Relaxed structures from a DFT study of SiCl4 adsorbed on amorphous Al2O3 with 7.2 OH per nm²

They can include metastable forms and reference structures, such as a clean host or a free molecule. Learned potentials proposed many of the starting structures, and made any amorphous part.

A slab (Al36Cl4H14O61Si), relaxed in r2SCAN+rVV10 with the first 52 atoms held:
116
Lattice="10.3634 0 0 -0.0736 10.699 0 0 0 33" pbc="T T F"
H 0.559 4.656 5
H 9.607 0.713 5.199
H 5.632 10.403 5.731
O 0.467 5.129 5.829
O 9.748 10.666 5.761
H 9.216 6.821 6.071
O 5.081 10.394 6.52
H 5.85 3.325 6.611
H 1.074 0.032 6.696
O 8.667 6.339 6.703
O 9.895 2.857 6.856
O 7.309 9.059 6.923
O 7.394 1.112 7.008
O 5.21 2.731 7.013
O 2.407 3.369 7.13
Al 9.449 4.684 7.081
Al 1.776 5.05 7.104
O 2.843 6.349 7.106
Al 8.641 10.293 7.097
O 1.708 0.529 7.281
Al 1.059 2.227 7.485
Al 5.694 1.061 7.626
O 7.882 4.029 7.639
O 9.609 8.793 7.656
Al 5.698 9.097 7.78
Al 8.473 2.212 7.85
Al 8.071 7.673 7.858
O 3.776 9.044 8.201
Al 3.864 3.176 8.336
O 0.419 4.942 8.326
O 9.387 0.712 8.424
Al 3.141 7.388 8.432
O 4.031 1.361 8.509
O 6.329 7.542 8.528
Al 2.936 10.63 8.5
O 5.972 10.427 8.972
Al 6.879 4.149 9.114
O 0.801 2.328 9.245
O 5.134 4.168 9.174
Al 10.305 8.272 9.16
O 1.593 7.613 9.329
O 9.011 7.104 9.36
O 7.605 2.534 9.503
O 2.728 4.054 9.619
Al 0.226 0.58 9.739
O 4.096 6.629 9.674
Al 0.954 4.024 9.782
O 1.936 10.629 9.955
O 7.274 5.504 10.122
Al 5.875 6.843 10.183
O 9.971 9.604 10.252
Al 4.009 4.947 10.604
Al 5.88 10.119 10.637
Al 8.892 5.937 10.704
O 10.071 4.569 10.96
Al 8.013 1.804 11.095
Al 1.988 7.283 11.082
O 9.736 1.312 11.201
O 6.364 8.448 11.189
O 4.382 10.551 11.483
O 6.882 0.538 11.583
O 2.466 5.65 11.56
O 5.237 5.967 11.617
O 0.279 7.443 11.683
Al 2.55 10.402 11.692
O 4.474 3.604 11.819
Al 10.097 9.149 11.903
O 2.753 8.529 12.065
O 2.283 1.472 12.249
O 7.601 3.082 12.216
O 8.627 5.939 12.515
O 0.894 10.242 12.525
Al 0.398 1.227 12.724
Al 3.493 2.54 12.809
Al 5.995 3.348 12.805
Al 9.717 4.394 12.828
Al 7.063 8.52 12.864
Al 5.337 0.232 13.033
O 8.812 8.63 12.959
O 0.141 2.892 13.349
Al 2.258 5.407 13.291
Al 5.133 6.156 13.32
O 5.057 1.912 13.498
Al 9.96 7.078 13.482
O 0.563 5.544 13.571
O 2.606 3.737 13.822
O 6.491 7.156 13.791
O 6.583 9.98 13.797
O 9.34 0.83 13.877
O 6.033 4.731 13.927
O 3.492 6.554 13.866
Al 2.859 8.356 13.945
O 3.821 10.052 13.863
H 1.707 3.345 13.998
Al 7.637 5.661 14.097
O 0.991 8.081 14.2
O 8.628 4.186 14.371
Al 9.129 2.498 14.58
Al 8.001 10.628 14.682
H 3.749 10.226 14.819
O 8.848 6.773 14.945
H 0.808 8.514 15.044
O 7.633 1.596 15.328
Cl 1.697 0.986 15.43
H 8.568 7.615 15.367
O 3.144 8.592 15.666
O 8.44 9.402 15.818
H 6.939 1.897 15.917
O 10.081 2.726 16.192
H 3.002 7.896 16.307
H 8.961 9.639 16.591
H 9.634 3.407 16.73
Si 0.854 1.974 17.263
Cl 2.69 2.835 17.646
Cl 0.379 0.121 18.071
Cl 10.232 3.078 18.866

A slab (Al36Cl4H14O61Si), relaxed in r2SCAN+rVV10 with the first 52 atoms held:
116
Lattice="10.3634 0 0 -0.0736 10.699 0 0 0 33" pbc="T T F"
H 0.559 4.656 5
H 9.607 0.713 5.199
H 5.632 10.403 5.731
O 0.467 5.129 5.829
O 9.748 10.666 5.761
H 9.216 6.821 6.071
O 5.081 10.394 6.52
H 5.85 3.325 6.611
H 1.074 0.032 6.696
O 8.667 6.339 6.703
O 9.895 2.857 6.856
O 7.309 9.059 6.923
O 7.394 1.112 7.008
O 5.21 2.731 7.013
O 2.407 3.369 7.13
Al 9.449 4.684 7.081
Al 1.776 5.05 7.104
O 2.843 6.349 7.106
Al 8.641 10.293 7.097
O 1.708 0.529 7.281
Al 1.059 2.227 7.485
Al 5.694 1.061 7.626
O 7.882 4.029 7.639
O 9.609 8.793 7.656
Al 5.698 9.097 7.78
Al 8.473 2.212 7.85
Al 8.071 7.673 7.858
O 3.776 9.044 8.201
Al 3.864 3.176 8.336
O 0.419 4.942 8.326
O 9.387 0.712 8.424
Al 3.141 7.388 8.432
O 4.031 1.361 8.509
O 6.329 7.542 8.528
Al 2.936 10.63 8.5
O 5.972 10.427 8.972
Al 6.879 4.149 9.114
O 0.801 2.328 9.245
O 5.134 4.168 9.174
Al 10.305 8.272 9.16
O 1.593 7.613 9.329
O 9.011 7.104 9.36
O 7.605 2.534 9.503
O 2.728 4.054 9.619
Al 0.226 0.58 9.739
O 4.096 6.629 9.674
Al 0.954 4.024 9.782
O 1.936 10.629 9.955
O 7.274 5.504 10.122
Al 5.875 6.843 10.183
O 9.971 9.604 10.252
Al 4.009 4.947 10.604
Al 5.904 10.113 10.639
Al 8.889 5.935 10.708
O 10.066 4.561 10.961
Al 8.013 1.821 11.093
Al 1.978 7.255 11.071
O 9.743 1.326 11.214
O 6.387 8.443 11.194
O 4.402 10.522 11.489
O 6.897 0.544 11.582
O 2.486 5.652 11.583
O 5.231 5.976 11.62
O 0.272 7.434 11.677
Al 2.563 10.41 11.694
O 4.514 3.572 11.766
Al 10.095 9.134 11.895
O 2.738 8.527 12.025
O 7.607 3.122 12.172
O 2.31 1.438 12.319
O 8.62 5.94 12.519
O 0.883 10.229 12.539
Al 0.392 1.214 12.723
Al 3.486 2.605 12.832
Al 6.003 3.336 12.789
Al 9.701 4.388 12.83
Al 7.071 8.509 12.879
Al 5.347 0.244 13.026
O 8.823 8.638 12.975
O 0.323 2.933 13.323
Al 2.277 5.363 13.328
Al 5.137 6.145 13.319
O 5.053 1.906 13.492
Al 9.965 7.068 13.492
O 0.566 5.553 13.551
H 1.239 3.254 13.683
O 2.659 3.764 13.813
O 6.484 7.153 13.809
O 6.585 9.985 13.79
O 9.38 0.945 13.928
O 6.042 4.723 13.919
O 3.496 6.62 13.882
Al 2.812 8.363 13.854
O 3.73 10.02 13.856
Al 7.646 5.63 14.105
O 1.013 8.091 14.229
O 8.655 4.137 14.331
H 3.406 10.516 14.632
Al 8.02 10.667 14.665
Al 9.15 2.523 14.899
O 8.849 6.752 14.942
H 0.745 8.721 14.921
O 7.579 1.568 15.368
H 8.569 7.588 15.373
O 8.507 9.406 15.749
O 3.207 8.303 15.798
H 3.708 7.489 15.971
Cl 1.69 10.564 16.043
H 6.973 1.744 16.09
O 10.13 2.663 16.28
H 0.367 1.989 16.594
H 8.902 9.614 16.597
Cl 4.681 0.287 16.995
Si 3.375 9.324 17.163
Cl 4.898 8.019 17.928
Cl 2.128 9.172 18.771

A slab (Al36Cl4H14O61Si), relaxed in r2SCAN+rVV10 with the first 52 atoms held:
116
Lattice="10.3634 0 0 -0.0736 10.699 0 0 0 33" pbc="T T F"
H 0.559 4.656 5
H 9.607 0.713 5.199
H 5.632 10.403 5.731
O 0.467 5.129 5.829
O 9.748 10.666 5.761
H 9.216 6.821 6.071
O 5.081 10.394 6.52
H 5.85 3.325 6.611
H 1.074 0.032 6.696
O 8.667 6.339 6.703
O 9.895 2.857 6.856
O 7.309 9.059 6.923
O 7.394 1.112 7.008
O 5.21 2.731 7.013
O 2.407 3.369 7.13
Al 9.449 4.684 7.081
Al 1.776 5.05 7.104
O 2.843 6.349 7.106
Al 8.641 10.293 7.097
O 1.708 0.529 7.281
Al 1.059 2.227 7.485
Al 5.694 1.061 7.626
O 7.882 4.029 7.639
O 9.609 8.793 7.656
Al 5.698 9.097 7.78
Al 8.473 2.212 7.85
Al 8.071 7.673 7.858
O 3.776 9.044 8.201
Al 3.864 3.176 8.336
O 0.419 4.942 8.326
O 9.387 0.712 8.424
Al 3.141 7.388 8.432
O 4.031 1.361 8.509
O 6.329 7.542 8.528
Al 2.936 10.63 8.5
O 5.972 10.427 8.972
Al 6.879 4.149 9.114
O 0.801 2.328 9.245
O 5.134 4.168 9.174
Al 10.305 8.272 9.16
O 1.593 7.613 9.329
O 9.011 7.104 9.36
O 7.605 2.534 9.503
O 2.728 4.054 9.619
Al 0.226 0.58 9.739
O 4.096 6.629 9.674
Al 0.954 4.024 9.782
O 1.936 10.629 9.955
O 7.274 5.504 10.122
Al 5.875 6.843 10.183
O 9.971 9.604 10.252
Al 4.009 4.947 10.604
Al 5.902 10.116 10.641
Al 8.888 5.934 10.708
O 10.067 4.559 10.965
Al 8.012 1.819 11.094
Al 1.978 7.257 11.071
O 9.745 1.332 11.209
O 6.383 8.443 11.191
O 4.399 10.523 11.492
O 6.9 0.541 11.582
O 2.48 5.65 11.576
O 5.232 5.973 11.617
O 0.274 7.436 11.682
Al 2.559 10.411 11.699
O 4.506 3.575 11.772
Al 10.092 9.135 11.896
O 2.736 8.526 12.029
O 7.603 3.121 12.173
O 2.3 1.442 12.316
O 8.622 5.941 12.519
O 0.877 10.231 12.544
Al 0.381 1.215 12.724
Al 3.48 2.602 12.832
Al 5.999 3.332 12.791
Al 9.7 4.387 12.831
Al 7.068 8.508 12.876
Al 5.332 0.237 13.038
O 8.82 8.635 12.973
O 0.316 2.929 13.347
Al 2.277 5.361 13.319
Al 5.137 6.14 13.316
O 5.046 1.905 13.492
Al 9.966 7.07 13.493
O 0.566 5.551 13.558
H 1.246 3.252 13.679
O 2.646 3.759 13.816
O 6.484 7.15 13.805
O 6.575 9.977 13.79
O 9.347 0.949 13.9
O 6.041 4.72 13.919
O 3.496 6.609 13.87
Al 2.816 8.358 13.86
O 3.716 10.027 13.855
Al 7.644 5.634 14.103
O 1.015 8.092 14.237
O 8.653 4.141 14.33
H 3.383 10.511 14.638
Al 8.013 10.659 14.662
Al 9.115 2.513 14.889
O 8.85 6.752 14.944
H 0.749 8.712 14.938
O 7.558 1.558 15.361
H 8.576 7.59 15.376
O 8.529 9.406 15.741
O 3.244 8.275 15.777
H 3.764 7.472 15.945
H 6.994 1.717 16.12
Cl 1.787 10.551 16.115
O 10.008 2.453 16.334
H 0.348 3.045 16.591
H 8.926 9.643 16.582
Cl 4.789 0.229 17.011
Si 3.426 9.298 17.145
Cl 4.967 7.941 17.849
Cl 2.241 9.097 18.799

A slab (Al36Cl4H14O61Si), relaxed in r2SCAN+rVV10 with the first 52 atoms held:
116
Lattice="10.3634 0 0 -0.0736 10.699 0 0 0 33" pbc="T T F"
H 0.559 4.656 5
H 9.607 0.713 5.199
H 5.632 10.403 5.731
O 0.467 5.129 5.829
O 9.748 10.666 5.761
H 9.216 6.821 6.071
O 5.081 10.394 6.52
H 5.85 3.325 6.611
H 1.074 0.032 6.696
O 8.667 6.339 6.703
O 9.895 2.857 6.856
O 7.309 9.059 6.923
O 7.394 1.112 7.008
O 5.21 2.731 7.013
O 2.407 3.369 7.13
Al 9.449 4.684 7.081
Al 1.776 5.05 7.104
O 2.843 6.349 7.106
Al 8.641 10.293 7.097
O 1.708 0.529 7.281
Al 1.059 2.227 7.485
Al 5.694 1.061 7.626
O 7.882 4.029 7.639
O 9.609 8.793 7.656
Al 5.698 9.097 7.78
Al 8.473 2.212 7.85
Al 8.071 7.673 7.858
O 3.776 9.044 8.201
Al 3.864 3.176 8.336
O 0.419 4.942 8.326
O 9.387 0.712 8.424
Al 3.141 7.388 8.432
O 4.031 1.361 8.509
O 6.329 7.542 8.528
Al 2.936 10.63 8.5
O 5.972 10.427 8.972
Al 6.879 4.149 9.114
O 0.801 2.328 9.245
O 5.134 4.168 9.174
Al 10.305 8.272 9.16
O 1.593 7.613 9.329
O 9.011 7.104 9.36
O 7.605 2.534 9.503
O 2.728 4.054 9.619
Al 0.226 0.58 9.739
O 4.096 6.629 9.674
Al 0.954 4.024 9.782
O 1.936 10.629 9.955
O 7.274 5.504 10.122
Al 5.875 6.843 10.183
O 9.971 9.604 10.252
Al 4.009 4.947 10.604
Al 5.878 10.12 10.64
Al 8.894 5.928 10.707
O 10.068 4.553 10.959
Al 8.006 1.816 11.092
Al 1.99 7.276 11.079
O 9.727 1.315 11.201
O 6.368 8.452 11.195
O 4.379 10.544 11.496
O 6.869 0.554 11.584
O 2.477 5.653 11.567
O 5.234 5.976 11.62
O 0.28 7.432 11.67
Al 2.545 10.399 11.686
O 4.496 3.599 11.801
Al 10.098 9.137 11.902
O 2.745 8.532 12.065
O 7.61 3.119 12.178
O 2.297 1.441 12.294
O 8.624 5.926 12.517
O 0.887 10.239 12.528
Al 0.369 1.224 12.719
Al 3.505 2.548 12.786
Al 6.014 3.34 12.805
Al 9.699 4.343 12.834
Al 7.072 8.513 12.874
Al 5.359 0.232 13.034
O 8.821 8.609 12.956
Al 2.257 5.399 13.299
Al 5.145 6.154 13.322
O 0.223 2.887 13.369
O 5.057 1.911 13.49
Al 9.952 7.047 13.458
O 0.556 5.522 13.554
H 1.609 3.336 13.812
O 2.575 3.713 13.784
O 6.501 7.151 13.806
O 6.616 9.988 13.792
O 9.404 0.842 13.933
O 6.038 4.723 13.926
O 3.501 6.556 13.88
Al 2.851 8.349 13.932
O 3.883 10.004 13.9
Al 7.653 5.628 14.107
O 0.992 8.045 14.177
O 8.65 4.154 14.362
Al 8.02 10.664 14.69
Al 9.242 2.507 14.786
H 3.897 10.071 14.872
O 8.86 6.757 14.95
H 0.856 8.348 15.083
O 7.601 1.603 15.304
H 8.563 7.603 15.349
O 3.026 8.621 15.685
O 8.405 9.418 15.84
H 7.061 1.857 16.053
O 10.133 2.418 16.262
H 3.061 7.876 16.283
Cl 4.402 2.959 16.584
H 0.181 3.199 16.628
H 8.953 9.651 16.591
Cl 2.061 5.291 16.816
Cl 5.245 6.136 17.014
Si 3.891 4.699 17.472
Cl 3.826 4.455 19.474
